Relaxed structures: CrAuSe4

One point defect at a time was put into CrAuSe4: Se vacancy (next to 2 Cr and 1 Se); Au-on-Se antisite (next to 2 Cr and 1 Se); Au vacancy. The perfect cell has 24 atoms. Its lattice was held, and the atoms relaxed.

CrAuSe4 (P2/m), spin-polarized, relaxed in PBEsol:
{"group": "P2/m", "cell": {"a": 4.956, "b": 3.688, "c": 6.979, "beta": 91.44}, "sites": [["Au", "1a", 0, 0, 0], ["Cr", "1f", 0, 0.5, 0.5], ["Se", "2m", 0.304, 0, 0.3891], ["Se", "2n", 0.223, 0.5, 0.8208]]}

A neutral Se vacancy (next to 2 Cr and 1 Se) in CrAuSe4 (P2/m), 24-atom cell, spin-polarized, relaxed in r2SCAN:
23
Lattice="-5.0867 3.7149 0.0216 5.0867 3.7149 -0.0216 0.4269 3.7149 -14.3933" pbc="T T T"
Au 0.432 7.43 -14.368
Au -4.615 7.43 -14.309
Se -0.662 5.573 -13.099
Se -0.662 9.286 -13.099
Se 1.91 7.43 -11.522
Cr 0.183 5.716 -10.736
Cr 0.183 9.144 -10.736
Se -1.495 7.43 -10.395
Se -1.225 3.715 -10.019
Se -3.751 5.585 -8.463
Se 1.336 5.56 -8.485
Au 0.25 3.715 -7.19
Au 0.239 7.43 -7.221
Se 4.239 5.567 -5.955
Se -0.848 5.578 -5.933
Se -3.356 3.715 -4.325
Se 1.732 3.715 -4.334
Cr 0.136 1.854 -3.583
Cr 0.136 5.576 -3.583
Se -1.458 3.715 -2.83
Se 3.632 3.715 -2.842
Se 1.118 1.859 -1.232
Se 1.118 5.57 -1.232

A neutral Se vacancy (next to 2 Cr and 1 Se) in CrAuSe4 (P2/m), 24-atom cell, spin-polarized, relaxed in PBEsol:
23
Lattice="-4.956 3.6881 -0.001 4.956 3.6881 0.001 0.3538 3.6881 -13.9537" pbc="T T T"
Au -4.543 7.376 -13.883
Au 0.371 7.376 -13.938
Se -0.753 5.533 -12.68
Se -0.753 9.22 -12.68
Se 1.794 7.376 -11.198
Cr 0.103 5.729 -10.383
Cr 0.103 9.024 -10.383
Se -1.589 7.376 -10.073
Se -1.169 3.688 -9.69
Se -3.618 5.545 -8.258
Se 1.338 5.519 -8.257
Au 0.219 3.688 -6.971
Au 0.198 7.376 -7.014
Se -0.913 5.537 -5.729
Se 4.043 5.528 -5.728
Se -3.307 3.688 -4.258
Se 1.65 3.688 -4.24
Cr 0.117 1.838 -3.477
Cr 0.117 5.538 -3.477
Se -1.412 3.688 -2.707
Se 3.548 3.688 -2.696
Se 1.155 1.838 -1.221
Se 1.155 5.539 -1.221

A neutral Au-on-Se antisite (next to 2 Cr and 1 Se) in CrAuSe4 (P2/m), 24-atom cell, spin-polarized, relaxed in r2SCAN:
24
Lattice="-5.0867 3.7149 0.0216 5.0867 3.7149 -0.0216 0.4269 3.7149 -14.3933" pbc="T T T"
Au 0.423 7.43 -14.375
Au 0.431 3.715 -14.332
Se -0.717 5.604 -13.106
Se -0.717 9.256 -13.106
Au -3.173 7.43 -11.904
Se 1.908 7.43 -11.527
Cr 0.248 5.615 -10.766
Cr 0.248 9.245 -10.766
Se -1.393 7.43 -10.19
Se 3.832 7.43 -10.037
Se -3.77 5.581 -8.452
Se 1.317 5.564 -8.473
Au 0.239 3.715 -7.177
Au 0.222 7.43 -7.202
Se -0.854 5.572 -5.906
Se 4.232 5.572 -5.928
Se -3.362 3.715 -4.31
Se 1.734 3.715 -4.316
Cr 0.139 1.858 -3.57
Cr 0.139 5.572 -3.57
Se -1.462 3.715 -2.817
Se 3.643 3.715 -2.82
Se 1.123 1.869 -1.233
Se 1.123 5.561 -1.233

A neutral Au-on-Se antisite (next to 2 Cr and 1 Se) in CrAuSe4 (P2/m), 24-atom cell, spin-polarized, relaxed in PBEsol:
24
Lattice="-4.956 3.6881 -0.001 4.956 3.6881 0.001 0.3538 3.6881 -13.9537" pbc="T T T"
Au 0.336 7.376 -13.94
Au 5.266 7.376 -13.888
Se -0.863 5.581 -12.682
Se -0.863 9.172 -12.682
Au -3.113 7.376 -11.577
Se 1.792 7.376 -11.223
Cr 0.215 5.58 -10.452
Cr 0.215 9.173 -10.452
Se -1.33 7.376 -9.826
Se -1.209 3.688 -9.692
Se -3.629 5.545 -8.245
Se 1.327 5.519 -8.244
Au 0.209 3.688 -6.956
Au 0.206 7.376 -6.986
Se -0.921 5.54 -5.708
Se 4.035 5.525 -5.707
Se -3.329 3.688 -4.244
Se 1.636 3.688 -4.206
Cr 0.111 1.843 -3.458
Cr 0.111 5.533 -3.458
Se -1.422 3.688 -2.697
Se 3.557 3.688 -2.647
Se 1.131 1.845 -1.214
Se 1.131 5.532 -1.214

A neutral Au vacancy in CrAuSe4 (P2/m), 24-atom cell, spin-polarized, relaxed in r2SCAN:
23
Lattice="-5.0867 3.7149 0.0216 5.0867 3.7149 -0.0216 0.4269 3.7149 -14.3933" pbc="T T T"
Se -0.457 5.294 -13.482
Se -0.457 9.566 -13.482
Se -3.03 7.43 -11.77
Se 2.031 7.43 -11.732
Cr 0.442 5.538 -11.013
Cr 0.442 9.321 -11.013
Se -1.145 7.43 -10.294
Se -1.159 3.715 -10.214
Se -3.819 5.577 -8.52
Se 1.268 5.568 -8.542
Au 0.217 3.715 -7.188
Au 0.209 7.43 -7.206
Se -0.841 5.577 -5.851
Se 4.246 5.568 -5.873
Se 1.586 7.43 -4.179
Se 1.572 3.715 -4.099
Cr -0.015 1.824 -3.38
Cr -0.015 5.606 -3.38
Se -1.604 3.715 -2.662
Se 3.457 3.715 -2.623
Se 0.883 1.579 -0.912
Se 0.883 5.85 -0.912
Au 0 3.715 0

A neutral Au vacancy in CrAuSe4 (P2/m), 24-atom cell, spin-polarized, relaxed in PBEsol:
23
Lattice="-4.956 3.6881 -0.001 4.956 3.6881 0.001 0.3538 3.6881 -13.9537" pbc="T T T"
Se -0.552 5.246 -13.011
Se -0.552 9.507 -13.011
Se -3.025 7.376 -11.474
Se 1.9 7.376 -11.402
Cr 0.374 5.494 -10.69
Cr 0.374 9.258 -10.69
Se -1.146 7.376 -9.957
Se -1.153 3.688 -9.859
Se -3.716 5.538 -8.323
Se 1.24 5.526 -8.322
Au 0.184 3.688 -6.964
Au 0.17 7.376 -6.99
Se -0.886 5.538 -5.632
Se 4.07 5.526 -5.631
Se 1.506 7.376 -4.095
Se 1.5 3.688 -3.997
Cr -0.02 1.806 -3.264
Cr -0.02 5.57 -3.264
Se -1.547 3.688 -2.551
Se 3.378 3.688 -2.48
Se 0.906 1.557 -0.942
Se 0.906 5.819 -0.942
Au 0 3.688 0
